Relaxed crystal structures

LiCrPb6S2 (P3m1), relaxed in PBEsol:
{"group": "P3m1", "cell": {"a": 3.455, "c": 46.832}, "sites": [["Li", "1a", 0, 0, 0], ["S", "1c", "2/3", "1/3", 0.0312], ["Cr", "1a", 0, 0, 0.0603], ["S", "1b", "1/3", "2/3", 0.0879], ["Li", "1a", 0, 0, 0.1245], ["S", "1c", "2/3", "1/3", 0.1576], ["Cr", "1a", 0, 0, 0.1863], ["S", "1b", "1/3", "2/3", 0.2132], ["Pb", "1b", "1/3", "2/3", 0.2735], ["Pb", "1a", 0, 0, 0.3366], ["Pb", "1c", "2/3", "1/3", 0.3962], ["Pb", "1b", "1/3", "2/3", 0.4578], ["Pb", "1a", 0, 0, 0.5188], ["Pb", "1c", "2/3", "1/3", 0.5803], ["Pb", "1b", "1/3", "2/3", 0.6414], ["Pb", "1a", 0, 0, 0.7024], ["Pb", "1c", "2/3", "1/3", 0.7639], ["Pb", "1b", "1/3", "2/3", 0.8249], ["Pb", "1a", 0, 0, 0.8869], ["Pb", "1c", "2/3", "1/3", 0.9458]]}

LiCrS2 (P-3m1), relaxed in PBEsol:
{"group": "P-3m1", "cell": {"a": 3.393, "c": 5.965}, "sites": [["Cr", "1a", 0, 0, 0], ["Li", "1b", 0, 0, 0.5], ["S", "2d", "1/3", "2/3", 0.225]]}

LiCrPb6S2 (Cm), relaxed in PBEsol:
{"group": "Cm", "cell": {"a": 5.957, "b": 3.473, "c": 46.876, "beta": 92.76}, "sites": [["Li", "2a", 0, 0, 0], ["Li", "2a", 0.0435, 0, 0.1244], ["Cr", "2a", 0.0213, 0, 0.0642], ["Cr", "2a", 0.9779, 0, 0.9381], ["Pb", "2a", 0.1003, 0, 0.2995], ["Pb", "2a", 0.1635, 0, 0.483], ["Pb", "2a", 0.2244, 0, 0.6666], ["Pb", "2a", 0.288, 0, 0.8509], ["Pb", "2a", 0.4121, 0, 0.2374], ["Pb", "2a", 0.4754, 0, 0.422], ["Pb", "2a", 0.5376, 0, 0.6056], ["Pb", "2a", 0.5994, 0, 0.7879], ["Pb", "2a", 0.7268, 0, 0.1787], ["Pb", "2a", 0.788, 0, 0.3605], ["Pb", "2a", 0.8513, 0, 0.5441], ["Pb", "2a", 0.9124, 0, 0.7281], ["S", "2a", 0.3039, 0, 0.9112], ["S", "2a", 0.3468, 0, 0.0365], ["S", "2a", 0.6538, 0, 0.9668], ["S", "2a", 0.6972, 0, 0.0933]]}
